Relaxed structures from a DFT study of a Si dangling bond (backed by three Si, a model of the Pb1 centre) near the interface of Si4O5N2 on Si(001)

They can include metastable forms and reference structures, such as a clean host or a free molecule. Learned potentials proposed many of the starting structures, and made any amorphous part.

A reaction's end (H7N22O55Si154, net moment 1 μB), relaxed in r2SCAN:
238
Lattice="11.5491 0 0 0 11.5491 0 -0.5436 -0.5228 28.8671" pbc="T T T"
O 10.898 7.385 0.037
O 0.421 11.282 0.307
O 3.305 11.268 0.335
Si 10.323 11.408 0.511
Si 9.3 3.83 0.562
O 5.172 6.029 0.597
Si 4.95 11.25 0.644
Si 2.211 3.553 0.663
Si 4.655 7.55 0.671
Si 5.202 3.289 0.831
Si 9.463 7.468 0.983
Si 1.86 11.336 1.151
Si 2.414 7.635 1.296
O 5.72 8.121 1.746
Si 9.574 1.784 1.805
Si 5.496 5.23 2.048
Si 1.79 5.512 2.037
Si 9.573 9.586 1.976
Si 5.494 1.463 2.131
Si 1.848 1.829 2.236
Si 9.409 5.524 2.199
Si 5.601 9.684 2.291
Si 1.857 9.494 2.556
Si 7.597 1.729 3.255
Si 11.361 1.862 3.413
Si 7.422 5.621 3.408
Si 11.405 5.57 3.44
Si 7.656 9.665 3.425
Si 3.672 5.583 3.509
Si 3.714 1.735 3.632
Si 11.329 9.464 3.574
Si 3.79 9.58 3.804
Si 7.513 3.661 4.732
Si 7.522 7.613 4.724
Si 11.371 -0.08 4.815
Si 7.614 -0.042 4.837
Si 11.361 7.496 4.848
Si 3.71 3.699 4.92
Si 11.385 3.707 4.865
Si 3.724 7.516 4.914
Si 3.694 -0.07 5.086
Si 9.493 -0.088 6.226
Si 1.755 3.694 6.242
Si 5.661 3.693 6.219
Si 9.424 3.708 6.172
Si 1.749 7.541 6.21
Si 9.417 7.535 6.17
Si 5.67 7.56 6.212
Si 1.696 -0.111 6.261
Si 5.699 -0.098 6.255
Si 1.725 9.483 7.55
Si 9.455 9.489 7.527
Si 1.743 1.79 7.615
Si 5.651 1.795 7.611
Si 9.467 1.812 7.592
Si 1.756 5.632 7.59
Si 5.662 5.631 7.571
Si 9.432 5.629 7.558
Si 5.637 9.494 7.566
Si 3.696 1.766 8.928
Si 3.709 5.641 8.929
Si 11.367 5.636 8.939
Si 3.665 9.503 8.884
Si 7.552 9.5 8.929
Si 11.37 9.495 8.917
Si -0.166 1.79 8.968
Si 7.553 1.779 8.966
Si 7.546 5.635 8.967
Si 3.67 -0.157 10.292
Si -0.165 -0.15 10.323
Si 7.533 -0.147 10.335
Si -0.158 3.703 10.309
Si 3.696 3.686 10.274
Si 7.534 3.694 10.3
Si -0.163 7.595 10.283
Si 3.67 7.603 10.269
Si 7.543 7.59 10.294
Si 1.784 3.665 11.649
Si 5.605 3.694 11.643
Si 9.451 3.652 11.632
Si 9.474 7.616 11.638
Si 5.593 7.667 11.62
Si 1.773 -0.161 11.693
Si 5.572 -0.151 11.671
Si 9.466 -0.144 11.693
Si 1.757 7.568 11.663
Si 9.49 5.623 12.852
Si 5.543 5.703 12.859
Si 5.566 1.765 13.026
Si 1.763 5.596 12.97
Si 1.754 1.762 13.07
Si 9.449 1.768 13.068
Si 1.81 9.471 13.083
Si 5.621 9.533 13.118
Si 9.455 9.504 13.083
Si 7.523 5.779 14.052
Si -0.207 5.444 14.258
Si 3.698 5.681 14.319
Si 7.483 1.73 14.39
Si 3.68 1.818 14.448
Si -0.146 9.427 14.405
Si -0.178 1.715 14.451
Si 3.716 9.466 14.533
Si 7.56 9.632 14.523
Si 7.325 3.861 15.294
Si -0.124 7.371 15.532
Si 7.525 7.556 15.597
Si -0.185 -0.232 15.816
Si 3.738 -0.096 15.825
Si -0.262 3.618 15.844
Si 3.613 3.813 15.755
Si 3.73 7.482 15.88
Si 7.622 -0.011 16.065
Si 9.064 3.858 16.751
Si 5.621 4.45 16.808
Si 9.483 7.089 16.77
Si 5.772 6.801 16.947
Si 1.683 6.88 16.93
Si 1.747 0.181 17.028
H 1.729 1.679 17.058
Si 1.703 4.376 17.069
Si 5.581 -0.041 17.319
N 9.274 5.433 17.409
Si 9.677 -0.038 17.477
O 8.304 2.768 17.8
O 1.36 7.84 18.237
O 5.361 10.112 18.226
N 5.65 1.343 18.446
O 6.036 3.957 18.36
N 9.766 7.632 18.419
O 10.235 1.119 18.54
O 6.259 6.979 18.515
O 9.471 10.238 18.471
Si 6.898 2.604 18.618
O 1.983 3.713 18.559
Si 9.687 6.004 18.939
Si 1.838 -0.054 19.359
O 11.118 5.428 19.449
Si 9.379 8.935 19.419
N 3.553 -0.106 19.63
O 3.405 8.664 19.578
Si 4.419 9.937 19.56
Si 1.796 8.373 19.689
Si 4.536 1.316 19.801
Si 7.123 7.061 19.88
Si 10.861 1.323 20.039
N 1.039 1.487 19.961
Si 1.919 3.036 20.033
N 7.791 8.661 20.015
O 7.395 2.324 20.128
N 8.468 5.916 20.119
N 1.175 9.989 20.055
N 3.478 2.521 20.585
O 1.34 7.097 20.686
O 7.552 -0.305 20.812
Si 0.432 5.692 20.798
O 10.358 9.023 20.768
O 5.402 9.699 20.825
O 10.594 -0.003 20.92
O 10.14 2.502 20.901
H 6.143 6.835 20.944
O 1.322 4.298 20.977
Si 7.007 9.741 21.065
Si 7.039 1.181 21.243
Si -0.116 10.193 21.172
N 5.359 1.15 21.36
Si 8.995 5.63 21.717
N 10.733 5.855 22.012
H 2.888 0.515 22.1
Si 3.869 1.604 22.08
O 8.616 4.149 22.242
Si 9.245 2.663 22.266
O 7.99 1.642 22.468
O 8.086 6.666 22.578
O 7.31 9.263 22.602
O 0.533 10.368 22.665
Si 7.213 7.81 23.305
O 5.621 7.424 23.361
O 10.166 2.437 23.568
H 1.501 5.173 23.639
O 3.935 2.038 23.656
Si 10.934 6.206 23.68
O 10.714 7.809 23.928
Si 0.996 10.884 24.149
H 7.01 4.388 24.276
N 0.859 5.57 24.313
O 3.188 8.024 24.337
O 2.502 -0.084 24.382
O 9.672 5.567 24.493
O 0.036 0.53 24.635
Si 4.694 7.491 24.683
Si 3.567 1.034 24.921
Si 10.474 1.655 24.94
N 7.808 7.743 24.915
N 7.075 4.939 25.121
N 0.848 9.451 25.094
Si 10.851 8.751 25.241
Si 8.34 6.074 25.279
O 4.897 0.264 25.435
O 4.575 6.003 25.353
O 9.762 9.917 25.413
Si 2.18 8.509 25.521
O 9.194 0.92 25.612
N 5.348 8.607 25.818
O 11.008 2.763 25.978
Si 1.336 5.543 25.962
Si 7.033 8.824 26.032
N 7.257 10.544 26.036
O 3.006 1.949 26.134
Si 5.712 5.122 26.146
O 1.828 7.09 26.328
Si 8.887 11.012 26.251
O 2.471 4.477 26.383
O 10.837 7.811 26.559
O 2.938 9.414 26.607
Si 5.918 -0.087 26.665
N 5.09 3.654 26.777
N 8.788 6.095 26.919
Si 3.396 3.28 27.012
N -0.012 5.236 26.984
Si 4.42 9.11 27.163
O 6.483 1.287 27.311
Si -0.39 3.585 27.348
Si 10.371 6.445 27.312
O 6.245 6.031 27.396
O 7.429 8.359 27.544
H 1.466 7.463 27.729
O 9.251 10.982 27.834
Si 6.077 2.749 27.931
Si 7.582 6.774 27.945
N 5.084 10.523 27.885
O 0.742 2.834 28.198
O 4.245 7.87 28.179
O 9.893 3.599 28.311
O 7.442 3.447 28.448
N 3.198 2.999 28.725
H 0.173 7.697 28.75
O 1.166 7.761 28.66

A reaction's end (H7N22O55Si154, net moment 1 μB), relaxed in r2SCAN:
238
Lattice="11.5491 0 0 0 11.5491 0 -0.5436 -0.5228 28.8671" pbc="T T T"
O 10.955 7.322 0.117
O 0.43 11.245 0.302
O 3.288 11.233 0.336
Si 10.326 11.395 0.511
Si 2.202 3.567 0.647
Si 9.301 3.827 0.565
O 5.161 6.018 0.613
Si 4.941 11.235 0.641
Si 4.649 7.537 0.708
Si 5.194 3.282 0.831
Si 9.502 7.448 0.995
Si 1.853 11.352 1.174
Si 2.38 7.678 1.265
Si 9.577 1.776 1.801
O 5.685 8.095 1.816
Si 1.765 5.539 2.001
Si 9.572 9.574 1.974
Si 5.483 1.452 2.127
Si 5.482 5.215 2.062
Si 1.84 1.852 2.234
Si 9.385 5.511 2.213
Si 5.591 9.678 2.306
Si 1.839 9.505 2.57
Si 7.591 1.723 3.249
Si 11.355 1.862 3.415
Si 7.404 5.613 3.421
Si 11.393 5.573 3.432
Si 7.655 9.66 3.424
Si 3.644 5.594 3.496
Si 3.705 1.737 3.63
Si 11.313 9.469 3.584
Si 3.775 9.587 3.812
Si 7.502 3.653 4.736
Si 7.513 7.611 4.727
Si 11.363 -0.076 4.822
Si 7.607 -0.044 4.835
Si 11.352 7.495 4.849
Si 3.694 3.707 4.913
Si 11.38 3.711 4.862
Si 3.713 7.518 4.913
Si 3.68 -0.063 5.091
Si 9.483 -0.086 6.228
Si 1.746 3.694 6.243
Si 5.646 3.693 6.216
Si 9.417 3.708 6.17
Si 1.74 7.542 6.21
Si 9.408 7.534 6.171
Si 5.66 7.56 6.212
Si 1.686 -0.108 6.269
Si 5.691 -0.097 6.253
Si 9.448 9.489 7.527
Si 1.734 1.793 7.621
Si 5.64 1.796 7.609
Si 9.46 1.814 7.593
Si 1.749 5.632 7.591
Si 5.654 5.63 7.57
Si 9.424 5.629 7.559
Si 1.717 9.483 7.552
Si 5.628 9.495 7.565
Si 3.688 1.766 8.93
Si 3.702 5.642 8.93
Si 11.36 5.636 8.94
Si 3.658 9.503 8.885
Si 7.544 9.501 8.928
Si 11.362 9.496 8.918
Si 7.543 1.781 8.964
Si 11.375 1.791 8.971
Si 7.538 5.635 8.966
Si 3.664 -0.157 10.293
Si -0.171 -0.149 10.325
Si 7.526 -0.146 10.333
Si -0.165 3.704 10.311
Si 3.69 3.687 10.275
Si 7.527 3.695 10.301
Si -0.17 7.595 10.284
Si 3.664 7.603 10.269
Si 7.536 7.591 10.293
Si 1.778 3.665 11.65
Si 5.6 3.694 11.645
Si 9.445 3.653 11.633
Si 9.467 7.616 11.638
Si 5.587 7.667 11.62
Si 1.767 -0.16 11.694
Si 5.567 -0.15 11.671
Si 9.459 -0.143 11.693
Si 1.751 7.569 11.663
Si 9.485 5.624 12.853
Si 5.539 5.704 12.86
Si 5.562 1.765 13.027
Si 1.758 5.596 12.971
Si 1.75 1.762 13.071
Si 9.445 1.769 13.069
Si 1.805 9.472 13.083
Si 5.617 9.533 13.118
Si 9.45 9.504 13.082
Si 7.518 5.781 14.053
Si -0.211 5.445 14.259
Si 3.694 5.681 14.319
Si 7.479 1.731 14.392
Si 3.676 1.818 14.449
Si -0.15 9.428 14.404
Si -0.182 1.715 14.451
Si 3.712 9.467 14.533
Si 7.556 9.632 14.523
Si 7.323 3.863 15.295
Si -0.125 7.372 15.533
Si 7.523 7.557 15.598
Si -0.187 -0.232 15.817
Si 3.736 -0.096 15.826
Si -0.265 3.619 15.844
Si 3.61 3.814 15.756
Si 3.728 7.483 15.879
Si 7.619 -0.011 16.065
Si 9.063 3.861 16.752
Si 5.619 4.451 16.809
Si 9.483 7.092 16.772
Si 5.77 6.803 16.948
Si 1.681 6.882 16.931
Si 1.745 0.18 17.029
H 1.727 1.678 17.059
Si 1.7 4.378 17.07
Si 5.58 -0.042 17.32
N 9.279 5.435 17.408
Si 9.675 -0.037 17.479
O 8.303 2.77 17.799
O 1.362 7.843 18.238
O 5.362 10.113 18.229
N 5.649 1.344 18.445
O 6.034 3.958 18.361
N 9.768 7.636 18.419
O 10.235 1.12 18.54
O 6.26 6.984 18.514
O 9.469 10.24 18.475
Si 6.897 2.606 18.617
O 1.98 3.715 18.559
Si 9.692 6.006 18.94
Si 1.838 -0.055 19.36
Si 9.378 8.936 19.422
O 11.123 5.436 19.452
N 3.553 -0.106 19.632
O 3.406 8.664 19.581
Si 4.42 9.937 19.564
Si 1.797 8.371 19.692
Si 4.535 1.317 19.8
Si 7.123 7.06 19.881
Si 10.861 1.324 20.038
N 1.039 1.486 19.96
Si 1.917 3.036 20.032
N 7.791 8.66 20.019
O 7.394 2.324 20.127
N 8.468 5.916 20.114
N 1.175 9.989 20.056
N 3.477 2.523 20.581
O 1.341 7.098 20.687
O 7.551 -0.304 20.809
Si 0.435 5.693 20.808
O 10.357 9.025 20.772
O 5.403 9.699 20.83
O 10.595 -0.001 20.921
O 10.139 2.503 20.899
H 6.142 6.83 20.942
O 1.313 4.289 20.98
Si 7.009 9.742 21.069
Si 7.038 1.181 21.241
Si -0.115 10.194 21.173
N 5.359 1.151 21.359
Si 8.994 5.633 21.712
N 10.726 5.852 22.012
H 2.884 0.526 22.101
Si 3.869 1.61 22.078
O 8.602 4.149 22.227
Si 9.239 2.667 22.26
O 7.99 1.641 22.467
O 8.105 6.69 22.563
O 7.32 9.274 22.608
O 0.531 10.367 22.668
Si 7.237 7.818 23.308
O 5.652 7.417 23.359
O 10.164 2.448 23.563
O 3.94 2.042 23.655
H 1.129 4.573 23.701
Si 10.94 6.118 23.694
O 10.82 7.703 24.076
Si 1.001 10.895 24.147
H 7.046 4.375 24.326
N 0.829 5.368 24.252
O 3.257 8.12 24.278
O 2.514 -0.087 24.381
O 9.629 5.516 24.456
O 0.051 0.554 24.624
Si 4.719 7.505 24.67
Si 3.584 1.028 24.914
Si 10.474 1.663 24.934
N 7.827 7.747 24.921
N 0.874 9.478 25.106
N 7.086 4.951 25.156
Si 8.363 6.076 25.301
Si 10.9 8.742 25.319
O 4.913 0.244 25.411
O 4.587 6.035 25.377
Si 2.185 8.466 25.446
O 9.784 9.899 25.416
O 9.204 0.907 25.599
N 5.362 8.616 25.821
Si 1.332 5.485 25.893
O 10.992 2.772 25.977
Si 7.051 8.825 26.038
N 7.27 10.543 26.041
O 3.038 1.923 26.146
O 1.772 7.029 26.06
Si 5.721 5.141 26.168
Si 8.904 11.002 26.246
O 2.473 4.44 26.357
Si 5.918 -0.096 26.657
O 10.88 7.914 26.72
O 2.892 9.233 26.7
N 5.094 3.666 26.787
N 8.855 6.145 26.927
Si 3.404 3.272 27.008
N 0.006 5.24 26.976
Si 4.443 9.071 27.176
O 6.464 1.281 27.31
Si -0.396 3.602 27.346
O 6.289 6.03 27.419
Si 10.443 6.475 27.383
O 7.438 8.37 27.555
O 9.27 10.98 27.829
Si 6.075 2.747 27.932
N 5.057 10.517 27.869
Si 7.628 6.786 27.954
H 1.967 8.391 27.975
O 0.734 2.829 28.187
O 4.32 7.856 28.225
O 9.897 3.615 28.323
O 7.447 3.429 28.447
H 0.424 8.212 28.389
O 1.328 7.876 28.534
N 3.194 2.997 28.722

A reaction's end (H7N22O55Si154, net moment 1 μB), relaxed in r2SCAN:
238
Lattice="11.5491 0 0 0 11.5491 0 -0.5436 -0.5228 28.8671" pbc="T T T"
O 10.887 7.263 0.197
O 3.294 11.296 0.395
O 0.358 11.457 0.378
Si 10.263 11.452 0.52
Si 9.292 3.848 0.573
O 5.267 6.008 0.62
Si 4.944 11.245 0.644
Si 2.201 3.548 0.657
Si 4.662 7.503 0.712
Si 5.202 3.276 0.828
H 1.625 9.668 0.851
Si 9.445 7.437 1.02
Si 2.371 7.476 1.171
Si 1.822 11.383 1.171
Si 9.534 1.807 1.829
O 5.703 8.095 1.81
Si 9.539 9.585 1.954
Si 5.484 1.454 2.142
Si 5.51 5.2 2.07
Si 1.792 5.444 2.08
Si 1.844 1.854 2.25
Si 9.367 5.508 2.245
Si 5.586 9.675 2.286
Si 1.808 9.39 2.43
Si 7.574 1.733 3.284
Si 11.348 1.87 3.411
Si 11.39 5.542 3.449
Si 7.639 9.669 3.422
Si 3.669 5.538 3.518
Si 7.401 5.596 3.46
Si 11.313 9.471 3.515
Si 3.702 1.738 3.637
Si 3.731 9.582 3.729
Si 7.502 7.616 4.721
Si 7.591 -0.05 4.842
Si 7.499 3.645 4.771
Si 11.353 7.5 4.806
Si 11.366 11.459 4.781
Si 3.715 3.682 4.94
Si 11.37 3.696 4.88
Si 3.697 7.51 4.856
Si 3.653 -0.091 5.049
Si 9.412 7.536 6.147
Si 9.489 -0.098 6.206
Si 1.748 3.682 6.243
Si 5.649 3.671 6.247
Si 9.416 3.694 6.191
Si 1.736 7.537 6.177
Si 5.633 7.562 6.185
Si 1.674 11.433 6.247
Si 5.66 11.432 6.233
Si 1.711 9.475 7.532
Si 9.448 9.483 7.518
Si 1.73 1.778 7.614
Si 5.63 1.764 7.616
Si 9.46 1.791 7.595
Si 1.747 5.633 7.577
Si 5.647 5.636 7.563
Si 9.422 5.633 7.553
Si 5.615 9.485 7.557
Si 3.679 1.754 8.932
Si 3.696 5.638 8.922
Si 11.36 5.636 8.931
Si 3.647 9.499 8.875
Si 7.539 9.492 8.914
Si 11.363 9.487 8.908
Si 7.54 1.758 8.962
Si 11.375 1.78 8.97
Si 7.534 5.636 8.958
Si -0.17 -0.161 10.32
Si 3.658 -0.167 10.291
Si 7.525 -0.162 10.332
Si -0.169 3.7 10.301
Si 3.684 3.682 10.266
Si 7.523 3.687 10.285
Si -0.171 7.591 10.278
Si 3.66 7.601 10.26
Si 7.533 7.588 10.288
Si 9.44 3.649 11.623
Si 1.774 3.663 11.645
Si 5.598 3.69 11.635
Si 9.465 7.611 11.635
Si 5.583 7.665 11.615
Si 1.765 -0.169 11.697
Si 5.564 -0.159 11.669
Si 9.459 -0.154 11.69
Si 1.749 7.564 11.662
Si 9.482 5.618 12.848
Si 5.537 5.7 12.853
Si 5.562 1.762 13.022
Si 1.756 5.592 12.97
Si 1.747 1.759 13.067
Si 9.444 1.764 13.061
Si 1.804 9.465 13.088
Si 5.614 9.527 13.119
Si 9.451 9.498 13.084
Si 7.516 5.779 14.047
Si -0.214 5.441 14.256
Si 3.694 5.677 14.316
Si -0.184 1.712 14.448
Si 7.479 1.728 14.386
Si 3.675 1.815 14.445
Si -0.151 9.423 14.407
Si 3.713 9.463 14.536
Si 7.555 9.629 14.521
Si 7.325 3.862 15.29
Si -0.126 7.366 15.534
Si 7.526 7.553 15.595
Si -0.185 -0.234 15.817
Si 3.736 -0.098 15.826
Si -0.266 3.616 15.843
Si 3.61 3.811 15.754
Si 3.731 7.477 15.88
Si 7.619 -0.01 16.065
Si 9.063 3.861 16.753
Si 5.621 4.448 16.807
Si 9.483 7.088 16.777
Si 1.682 6.881 16.934
Si 1.746 0.179 17.032
H 1.73 1.678 17.045
Si 5.776 6.802 16.952
Si 1.701 4.374 17.073
Si 5.578 -0.041 17.324
N 9.281 5.432 17.412
Si 9.677 -0.036 17.482
O 8.299 2.764 17.787
O 1.367 7.848 18.234
O 5.361 10.112 18.225
N 5.647 1.346 18.442
O 6.038 3.957 18.355
N 9.766 7.636 18.418
O 10.239 1.125 18.533
O 6.272 6.979 18.512
O 9.466 10.238 18.468
Si 6.898 2.602 18.616
O 1.983 3.71 18.558
Si 9.693 6.007 18.947
Si 1.841 -0.053 19.367
Si 9.377 8.937 19.425
O 11.127 5.44 19.453
N 3.556 -0.104 19.629
O 3.409 8.667 19.576
Si 4.424 9.938 19.568
Si 1.8 8.375 19.693
Si 4.536 1.32 19.805
Si 7.127 7.06 19.89
Si 10.861 1.328 20.038
N 1.04 1.488 19.959
Si 1.919 3.038 20.037
N 7.791 8.662 20.02
O 7.402 2.32 20.119
N 8.473 5.919 20.12
N 1.176 9.991 20.054
N 3.48 2.525 20.583
O 1.346 7.101 20.682
O 7.553 -0.303 20.809
Si 0.435 5.699 20.814
O 10.362 9.026 20.767
O 5.408 9.702 20.83
O 10.588 -0.004 20.904
O 10.143 2.506 20.9
H 6.136 6.828 20.941
O 1.316 4.293 20.977
Si 7.014 9.743 21.08
Si 7.046 1.183 21.243
Si -0.115 10.199 21.175
N 5.365 1.158 21.357
Si 9.002 5.644 21.726
N 10.734 5.864 22.018
H 2.897 0.526 22.1
Si 3.878 1.614 22.087
O 8.607 4.157 22.225
Si 9.246 2.677 22.267
O 7.997 1.648 22.464
O 8.107 6.706 22.557
O 7.33 9.279 22.615
O 0.532 10.392 22.66
Si 7.248 7.824 23.33
O 5.661 7.434 23.369
O 10.168 2.462 23.568
O 3.949 2.048 23.659
H 1.19 4.656 23.695
Si 10.946 6.151 23.706
O 10.808 7.737 24.063
Si 0.994 10.906 24.152
H 7.103 4.379 24.346
N 0.844 5.417 24.265
O 3.257 8.118 24.282
O 2.502 -0.059 24.372
O 9.638 5.532 24.456
O 0.039 0.562 24.627
Si 4.719 7.511 24.679
Si 3.577 1.038 24.923
Si 10.466 1.673 24.944
N 7.842 7.752 24.937
N 0.871 9.488 25.095
N 7.119 4.955 25.177
Si 8.396 6.087 25.341
Si 10.897 8.755 25.334
O 4.901 0.251 25.425
O 4.6 6.024 25.356
O 9.786 9.923 25.429
Si 2.201 8.512 25.464
O 9.183 0.921 25.589
N 5.371 8.598 25.845
Si 1.331 5.51 25.913
O 10.98 2.771 25.997
N 7.26 10.545 26.04
O 3.034 1.944 26.149
O 1.818 7.054 26.09
Si 7.054 8.823 26.055
Si 5.735 5.146 26.159
Si 8.89 11.017 26.245
O 2.477 4.463 26.372
O 2.938 9.334 26.637
Si 5.912 -0.098 26.665
O 10.874 7.924 26.709
N 5.097 3.676 26.791
Si 3.403 3.29 27.015
N -0.006 5.247 26.969
N 8.893 6.166 26.962
Si 4.429 9.073 27.186
O 6.462 1.284 27.313
Si -0.399 3.621 27.354
O 6.294 6.048 27.4
Si 10.499 6.528 27.459
O 7.449 8.38 27.574
H 1.81 7.377 27.798
O 9.227 11.026 27.837
Si 6.078 2.752 27.925
N 5.066 10.518 27.888
Si 7.634 6.789 27.954
O 0.735 2.844 28.195
O 4.285 7.856 28.236
O 9.908 3.608 28.357
O 7.444 3.439 28.452
O 1.212 7.264 28.546
N 3.198 3.005 28.735

A reaction's end (H7N22O55Si154, net moment 1 μB), relaxed in r2SCAN:
238
Lattice="11.5491 0 0 0 11.5491 0 -0.5436 -0.5228 28.8671" pbc="T T T"
O 10.896 7.353 0.144
O 0.317 11.386 0.344
O 3.38 11.414 0.363
Si 10.241 11.443 0.524
Si 9.296 3.855 0.57
O 4.977 6.056 0.589
Si 4.539 7.612 0.614
Si 5.006 11.287 0.629
Si 2.19 3.493 0.663
Si 5.194 3.296 0.825
Si 2.249 8.044 0.757
Si 9.459 7.472 1.004
Si 1.842 11.104 0.983
Si 9.541 1.809 1.83
O 5.551 8.083 1.804
Si 5.417 5.271 2.012
Si 9.515 9.593 1.98
Si 5.514 1.481 2.148
Si 1.791 5.438 2.088
Si 1.832 1.674 2.155
Si 9.376 5.533 2.222
Si 5.534 9.665 2.289
Si 1.756 9.406 2.572
Si 7.586 1.741 3.288
Si 11.376 1.845 3.385
Si 11.39 5.549 3.443
Si 7.365 5.616 3.388
Si 7.595 9.648 3.42
Si 3.638 5.559 3.526
Si 3.67 1.705 3.591
Si 11.249 9.457 3.589
Si 3.71 9.546 3.779
Si 7.481 3.669 4.737
Si 7.482 7.598 4.716
Si 7.571 -0.058 4.834
Si 11.334 -0.081 4.811
Si 11.327 7.477 4.845
Si 3.687 3.656 4.909
Si 11.365 3.677 4.858
Si 3.697 7.495 4.908
Si 3.641 11.454 5.055
Si 9.456 -0.101 6.219
Si 1.735 3.676 6.232
Si 5.629 3.664 6.218
Si 9.401 3.695 6.167
Si 1.721 7.53 6.201
Si 5.637 7.54 6.211
Si 9.383 7.514 6.162
Si 5.649 11.427 6.236
Si 1.66 11.432 6.254
Si 1.7 9.475 7.542
Si 9.431 9.472 7.521
Si 1.715 1.778 7.616
Si 5.62 1.766 7.607
Si 9.433 1.796 7.589
Si 1.736 5.618 7.583
Si 5.639 5.609 7.568
Si 9.406 5.613 7.559
Si 5.61 9.477 7.562
Si 3.669 1.752 8.927
Si 3.687 5.627 8.925
Si 11.347 5.625 8.935
Si 3.64 9.493 8.878
Si 7.528 9.485 8.922
Si 11.348 9.482 8.91
Si 7.523 1.757 8.964
Si 11.355 1.778 8.963
Si 7.522 5.615 8.966
Si -0.183 -0.163 10.317
Si 3.652 -0.17 10.289
Si 7.516 -0.165 10.333
Si -0.181 3.691 10.304
Si 3.676 3.673 10.271
Si 7.512 3.675 10.298
Si -0.179 7.583 10.278
Si 3.653 7.593 10.26
Si 7.523 7.575 10.288
Si 9.432 3.64 11.629
Si 1.765 3.655 11.646
Si 5.587 3.682 11.644
Si 9.457 7.602 11.634
Si 5.575 7.657 11.616
Si 1.757 -0.173 11.691
Si 5.556 -0.163 11.671
Si 9.45 -0.158 11.691
Si 1.742 7.557 11.661
Si 9.477 5.611 12.85
Si 5.53 5.695 12.858
Si 5.557 1.754 13.027
Si 1.751 5.585 12.97
Si 1.742 1.752 13.067
Si 9.44 1.756 13.065
Si 1.8 9.46 13.084
Si 5.609 9.52 13.118
Si 9.445 9.49 13.081
Si 7.511 5.774 14.049
Si -0.217 5.436 14.255
Si 3.688 5.672 14.319
Si -0.187 1.705 14.448
Si 7.476 1.722 14.389
Si 3.668 1.809 14.446
Si -0.155 9.417 14.403
Si 3.708 9.457 14.535
Si 7.552 9.622 14.52
Si 7.325 3.857 15.293
Si -0.126 7.362 15.532
Si 7.526 7.547 15.598
Si -0.185 -0.242 15.815
Si 3.734 -0.104 15.826
Si -0.266 3.61 15.841
Si 3.608 3.805 15.755
Si 3.73 7.472 15.883
Si 7.621 -0.018 16.063
Si 9.066 3.856 16.752
Si 5.62 4.442 16.807
Si 9.486 7.083 16.778
Si 1.68 6.878 16.935
Si 1.746 0.17 17.033
H 1.728 1.668 17.048
Si 5.777 6.795 16.955
Si 1.699 4.37 17.071
Si 5.582 -0.046 17.317
N 9.289 5.426 17.413
Si 9.682 -0.045 17.481
O 8.305 2.758 17.787
O 1.364 7.843 18.237
O 5.365 10.105 18.217
N 5.655 1.338 18.438
O 6.04 3.95 18.355
N 9.778 7.629 18.42
O 10.245 1.114 18.535
O 6.281 6.968 18.514
O 9.476 10.23 18.469
Si 6.903 2.597 18.614
O 1.98 3.706 18.556
Si 9.706 6 18.948
Si 1.846 -0.06 19.368
Si 9.39 8.93 19.427
O 11.138 5.434 19.459
N 3.562 -0.11 19.623
O 3.415 8.66 19.568
Si 4.429 9.932 19.558
Si 1.806 8.37 19.694
Si 4.544 1.313 19.799
Si 7.14 7.051 19.889
Si 10.869 1.319 20.038
N 1.048 1.482 19.959
Si 1.925 3.033 20.034
N 7.801 8.655 20.016
O 7.405 2.319 20.119
N 8.489 5.911 20.123
N 1.186 9.985 20.063
N 3.488 2.521 20.573
O 1.359 7.095 20.685
O 7.559 -0.306 20.802
Si 0.449 5.693 20.818
O 10.371 9.022 20.771
O 5.413 9.695 20.819
O 10.602 -0.008 20.915
O 10.148 2.502 20.89
H 6.151 6.821 20.942
O 1.331 4.289 20.98
Si 7.019 9.739 21.067
Si 7.052 1.18 21.241
Si -0.104 10.193 21.186
N 5.371 1.153 21.354
Si 9.021 5.635 21.728
N 10.755 5.862 22.029
H 2.902 0.525 22.095
Si 3.882 1.614 22.076
O 8.63 4.15 22.234
Si 9.261 2.666 22.264
O 8.007 1.642 22.46
O 8.115 6.691 22.555
O 7.326 9.272 22.602
O 0.542 10.381 22.675
Si 7.248 7.815 23.308
O 5.663 7.41 23.351
O 3.946 2.065 23.643
O 10.195 2.44 23.552
H 1.303 4.807 23.729
Si 10.961 6.183 23.713
O 10.792 7.778 24.028
Si 1.022 10.9 24.161
H 7.056 4.407 24.333
N 0.868 5.505 24.318
O 3.244 8.078 24.3
O 2.533 -0.066 24.372
O 9.658 5.554 24.47
O 0.076 0.562 24.643
Si 4.731 7.513 24.667
Si 3.588 1.058 24.913
Si 10.506 1.682 24.942
N 7.853 7.76 24.91
N 0.895 9.481 25.116
N 7.106 4.966 25.174
Si 8.386 6.094 25.321
Si 10.907 8.765 25.319
O 4.928 0.297 25.411
O 4.607 6.046 25.379
O 9.811 9.941 25.444
Si 2.213 8.486 25.493
O 9.228 0.943 25.608
N 5.396 8.653 25.771
O 11.015 2.809 25.967
Si 1.347 5.565 25.979
Si 7.079 8.855 26.008
N 7.287 10.576 25.994
O 3.025 1.964 26.128
Si 5.73 5.154 26.179
O 1.838 7.094 26.24
Si 8.909 11.04 26.248
O 2.472 4.482 26.401
Si 5.957 -0.049 26.636
O 2.989 9.38 26.614
O 10.881 7.896 26.671
N 5.088 3.684 26.797
N 8.854 6.164 26.949
Si 3.394 3.293 27.023
N -0.009 5.267 27.004
Si 4.508 9.133 27.14
O 6.512 1.328 27.285
Si -0.395 3.623 27.35
O 6.282 6.033 27.44
Si 10.443 6.523 27.417
O 7.444 8.396 27.53
O 9.177 11.035 27.849
Si 6.08 2.77 27.93
H 1.901 9.138 27.869
N 5.13 10.566 27.862
Si 7.613 6.814 27.951
O 0.723 2.838 28.194
O 4.443 7.911 28.17
O 9.883 3.594 28.314
O 7.426 3.473 28.482
N 3.184 2.963 28.729
O 1.38 8.971 28.684
H 1.134 6.486 28.757
